Relaxed structures from a DFT study of the gas-phase protolysis GeH4 + N2H4 → GeH3NHNH2 + H2

They can include metastable forms and fragments. Learned potentials proposed many of the starting structures.

A free molecule (1 Ge, 6 H and 2 N atoms, singlet), relaxed in ωB97X-D3(BJ):
9
pbc="F F F"
N 1.038 0.957 0.48
H 1.232 1.446 1.345
H 1.21 1.591 -0.295
N -0.308 0.494 0.497
H -0.988 1.216 0.283
Ge -0.498 -1.103 -0.402
H 0.254 -2.181 0.386
H 0.068 -1.026 -1.838
H -2.009 -1.395 -0.457
